Relaxed structures from a DFT study of these cases:
- an O vacancy near the interface of amorphous Al2O3 on amorphous In3GaZn2O8
- an O vacancy with added 2 F near the interface of amorphous Al2O3 on amorphous In3GaZn2O8

They can include metastable forms and reference structures, such as a clean host or a free molecule. Learned potentials proposed many of the starting structures, and made any amorphous part.

A periodic cell (Al52F2Ga10In30O157Zn20), relaxed in HSE06:
271
Lattice="11 0 0 0 11 0 0 0 26.1985" pbc="T T T"
O 0.334 10.064 0.204
O 7.53 9.464 0.255
In 8.262 3.519 0.388
O 5.542 7.182 0.624
In 2.585 3.764 0.651
Zn 6.902 0.222 0.801
Zn 3.584 0.351 0.759
O 9.239 5.171 1.04
O 5.989 3.199 1.146
Ga 5.749 5.299 1.051
In 3.47 7.469 1.088
O 1.315 7.709 1.133
In 9.374 9.086 1.093
O 3.876 5.226 1.422
In 0.102 6.009 1.412
Zn 0.065 2.422 1.605
O 9.193 2.263 1.723
O 3.271 9.684 1.745
O 3.308 2.04 1.921
Zn 1.332 9.701 1.948
O 1.051 3.99 2.268
O 9.461 7.488 2.427
O 5.869 0.132 2.451
O 0.872 0.803 2.58
O 8.871 10.486 2.609
Zn 8.472 5.716 2.742
In 5.37 2.134 2.788
O 6.527 5.67 2.773
O 3.916 7.28 3.146
Zn 4.149 5.181 3.424
Ga 10.349 0.089 3.509
Ga 2.365 1.533 3.477
Zn 8.891 2.696 3.56
O 0.581 6.507 3.622
O 0.267 9.439 3.648
In 4.274 9.448 3.574
O 7.168 1.958 3.977
O 9.449 4.485 4.044
Ga 10.208 7.732 4.135
O 4.742 3.509 4.204
O 6.144 8.939 4.215
In 7.278 10.698 4.184
O 3.546 0.35 4.303
In 0.662 4.445 4.315
Zn 2.331 7.105 4.302
In 6.452 6.912 4.605
O 10.019 1.445 4.651
O 2.688 5.27 4.841
O 1.778 2.58 4.878
O 8.552 7.137 5.035
O 2.964 8.699 5.247
Zn 1.2 9.477 5.399
In 6.333 2.885 5.647
O 6.872 4.992 5.704
O 8.801 10.15 5.667
O 10.843 8.099 5.914
O 6.39 0.501 6.046
Zn 4.364 0.502 6.057
In 8.976 4.976 6.08
In 3.143 3.863 6.203
O 0.122 4.862 6.295
O 5.212 6.964 6.305
In 9.128 1.025 6.537
Zn 1.165 1.585 6.506
O 4.54 2.383 6.628
O 8.118 2.949 6.814
In 8.885 8.395 6.897
O 1.157 10.656 6.878
Zn 0.39 6.577 7.076
In 3.91 8.267 7.141
Zn 5.882 5.474 7.334
O 10.598 2.039 7.469
O 4.338 10.302 7.63
O 2.138 2.816 7.74
O 9.354 6.4 7.673
O 1.801 7.766 7.872
O 4.196 4.705 8.089
O 7.198 8.759 8.068
In 6.467 10.775 8.064
Ga 0.913 9.463 8.223
O 8.387 0.579 8.511
In 4.012 2.535 8.71
O 10.188 9.096 8.811
In 7.804 2.8 8.921
O 5.971 1.737 8.974
O 6.847 4.836 8.962
In 0.355 2.969 9.082
Zn 8.65 5.626 9.304
O 4.377 8.047 9.25
O 9.479 3.876 9.812
Zn 2.279 7.543 9.821
O 1.816 9.66 9.827
In 3.942 10.119 9.856
O 3.26 1.085 10.015
In 6.548 8.176 9.963
In 4.837 5.219 10.05
O 6.046 10.208 10.238
In 9.224 0.16 10.36
O 10.877 1.323 10.374
O 1.739 3.706 10.395
Ga 10.147 8.094 10.401
O 8.507 7.214 10.494
Zn 1.511 0.42 10.704
O 4.58 3.284 10.725
O 0.527 6.941 10.665
Zn 5.962 1.724 10.976
O 7.976 1.795 10.99
O 3.188 6.298 11.019
O 5.991 6.511 11.189
Ga 2.961 2.77 11.571
O 9.874 9.542 11.617
In 1.389 5.288 11.733
In 9.29 3.099 11.987
O 3.604 9.496 11.998
Zn 7.865 6.441 12.245
O 2.062 1.34 12.339
In 4.42 7.462 12.299
O 5.211 1.236 12.67
O 10.82 4.303 12.717
O 7.915 4.574 12.706
O 6.125 8.612 12.683
Zn 5.372 10.361 12.707
O 2.792 4.138 12.805
O 10.004 1.493 13.324
Ga 9.912 8.977 13.431
O 8.569 7.716 13.573
Ga 0.832 1.434 13.661
In 2.366 9.347 13.673
O 0.547 8.179 13.84
O 3.367 7.507 14.02
Ga 5.787 1.939 14.24
O 5.462 3.805 14.207
Al 7.197 4.178 14.25
Zn 3.624 4.426 14.433
O 7.573 2.414 14.465
Al 0.028 4.29 14.474
O 1.27 10.877 14.544
In 7.001 8.643 14.565
F 9.825 5.756 14.688
O 6.289 10.577 14.676
O 0.922 2.796 14.853
O 1.299 5.448 14.855
O 9.405 10.005 14.913
In 9.146 1.2 15.274
Al 0.702 7.075 15.252
F 9.549 3.64 15.379
O 7.247 5.613 15.354
O 3.118 9.441 15.69
O 3.987 5.803 15.89
Al 3.639 7.674 15.878
O 5.598 7.677 15.894
O 5.203 1.581 15.996
Al 8.798 6.405 16.095
O 10.28 7.453 16.238
Al 6.134 0.105 16.338
O 2.968 3.555 16.306
Al 1.852 10.546 16.253
Al 5.698 5.832 16.37
Al 9.752 9.116 16.447
O 1.964 7.137 16.474
Al 1.236 2.604 16.638
Al 2.237 5.262 16.556
O 8.048 8.271 16.56
O 7.842 0.367 16.815
O 2.169 1.137 16.866
O 10.434 1.919 16.925
Al 4.48 2.902 16.985
O 0.311 9.864 16.968
O 0.544 4.28 17.076
O 5.708 4.184 17.2
Al 9.768 3.578 17.351
O 8.858 5.185 17.416
O 5.511 9.845 17.381
Al 6.449 8.233 17.482
O 8.025 2.889 17.797
O 6.588 6.405 17.926
O 3.973 7.775 17.898
Al 7.265 4.474 18.049
O 2.616 10.265 18.243
Al 7.911 1.247 18.358
O 2.48 5.321 18.352
Al 4.11 9.431 18.366
O 4.198 2.078 18.494
Al 2.562 1.138 18.72
O 1.428 2.582 18.738
Al 0.853 9.654 18.67
Al 2.678 6.982 18.83
Al 1.071 4.399 19.027
O 6.448 0.626 19.157
O 10.164 3.52 19.177
O 1.319 8.04 19.177
O 6.79 8.547 19.223
O 10.12 9.127 19.208
O 9.293 0.901 19.396
Al 10.858 1.863 19.449
O 0.017 5.78 19.446
O 0.782 0.23 19.545
Al 7.186 6.81 19.668
O 7.474 4.784 19.818
Al 9.415 5.061 19.937
Al 10.645 7.468 19.872
Al 5.07 1.583 19.981
O 8.9 6.837 19.983
O 4.523 9.412 20.148
Al 6.361 10.013 20.286
Al 9.463 10.364 20.252
O 3.342 0.918 20.414
O 3.407 6.804 20.469
O 1.823 4.322 20.849
O 5.91 6.423 20.861
O 5.903 2.878 20.972
O 7.955 10.207 21.056
O 0.428 1.933 21.221
Al 6.104 4.677 21.314
Al 4.785 7.794 21.253
Al 0.93 0.227 21.437
O 5.565 0.412 21.39
Al 3.775 10.521 21.481
O 9.788 4.677 21.625
Al 2.908 5.529 21.57
O 0.092 7.479 21.602
O 2.06 9.862 21.551
O 10.399 10.417 21.719
Al 1.344 3.127 22.048
O 6.127 8.819 21.956
O 4.323 4.616 22.193
Al 6.483 1.727 22.305
Al 1.658 8.177 22.355
Al 0.062 5.793 22.491
O 3.587 8.261 22.559
Al 7.518 9.593 22.646
O 8.141 2.314 22.699
O 1.839 6.323 22.735
O 7.148 4.875 22.829
O 2.728 2.446 22.998
Al 8.792 4.118 22.977
O 0.6 4.064 23.302
O 3.953 10.938 23.287
O 0.981 0.443 23.42
Al 10.419 10.008 23.413
Al 4.107 3.435 23.505
O 8.939 8.92 23.462
O 7.006 0.1 23.568
O 5.552 2.414 23.687
O 9.788 5.917 23.757
O 0.707 8.815 23.85
Al 2.615 0.884 23.859
O 4.963 6.441 24.117
Al 6.513 5.772 24.239
Al 4.096 7.91 24.192
Al 8.505 1.497 24.252
Al 5.382 10.814 24.334
Al 9.207 7.403 24.408
O 9.801 0.323 24.553
O 9.32 3.381 24.601
O 7.512 7.131 24.831
O 5.34 9.108 24.801
Al 0.063 3.833 24.94
Al 0.504 0.597 25.34
O 3.986 3.402 25.295
O 2.779 8.052 25.34
O 2.323 0.621 25.535
O 7.437 1.797 25.649
Al 5.663 2.595 25.589
O 6.582 4.631 25.593
Al 0.976 8.414 25.613
O 5.168 0.766 25.825
O 0.419 2.314 25.844
O 10.213 7.789 25.797
Al 6.499 8.218 25.809
O 1.006 4.92 25.966
